Relaxed point defects in HfZr2Ni2 (P4/mbm)

Each is one defect in a periodic cell, named by the atoms that it adds and removes. Nearby atoms may have rearranged, and its site needn't be the most stable one. Unless it was free, the lattice is the bulk crystal's, which may come from another functional.

One interstitial N atom (Hf12NNi24Zr24), relaxed in r2SCAN with the lattice free:
61
Lattice="7.5255 -6.8761 -0.0001 0.0046 6.8831 -10.164 15.0695 13.7798 -20.3279" pbc="T T T"
Zr 16.102 18.334 -28.803
Ni 15.878 16.245 -27.357
Ni 14.098 18.136 -26.852
Zr 17.451 14.996 -25.445
Zr 14 15.968 -25.38
Ni 17.955 12.8 -23.93
Ni 12.165 14.741 -23.93
Hf 18.823 10.332 -23.707
Hf 15.06 13.77 -23.529
Zr 17.447 8.114 -21.997
Zr 16.445 11.343 -21.977
Zr 12.582 12.961 -22.049
Ni 14.093 11.253 -20.59
Ni 10.409 12.876 -20.578
Hf 15.06 13.77 -20.412
Hf 15.055 6.887 -20.162
Ni 19.738 7.838 -20.098
Ni 15.873 9.362 -20.086
Zr 17.545 7.813 -18.639
Zr 13.433 9.294 -18.639
N 11.293 10.325 -18.639
Zr 9.152 11.357 -18.639
Zr 12.456 12.432 -18.639
Ni 6.712 11.289 -17.193
Hf 15.055 6.887 -17.117
Ni 17.935 6 -16.7
Ni 12.176 7.774 -16.7
Ni 8.492 9.398 -16.688
Hf 11.293 10.325 -16.555
Zr 12.664 5.661 -15.281
Zr 6.14 9.308 -15.301
Zr 16.115 4.69 -15.216
Zr 10.003 7.69 -15.229
Ni 15.967 2.517 -13.802
Hf 7.525 6.88 -13.75
Hf 11.288 3.442 -13.571
Ni 14.139 4.374 -13.313
Ni 10.42 5.91 -13.349
Ni 4.63 7.851 -13.349
Zr 13.991 2.202 -11.899
Zr 8.585 4.683 -11.899
Zr 2.473 7.683 -11.885
Zr 5.134 5.654 -11.833
Hf 11.288 3.442 -10.56
Ni 12.171 0.891 -10.415
Ni 8.487 2.515 -10.426
Hf 3.758 3.435 -10.011
Ni 6.707 4.406 -9.922
Ni 2.843 5.93 -9.934
Zr 12.561 -0.921 -8.475
Zr 10.125 1.335 -8.475
Zr 6.483 2.316 -8.475
Ni 10.369 -0.947 -7.017
Ni 4.673 0.941 -7.017
Hf 3.758 3.435 -6.94
Hf 7.521 -0.003 -6.702
Zr 8.905 -2.43 -5.138
Zr 5.043 -0.812 -5.065
Ni 6.604 -2.515 -3.638
Ni 8.432 -4.373 -3.149
Zr 6.131 -4.458 -1.649
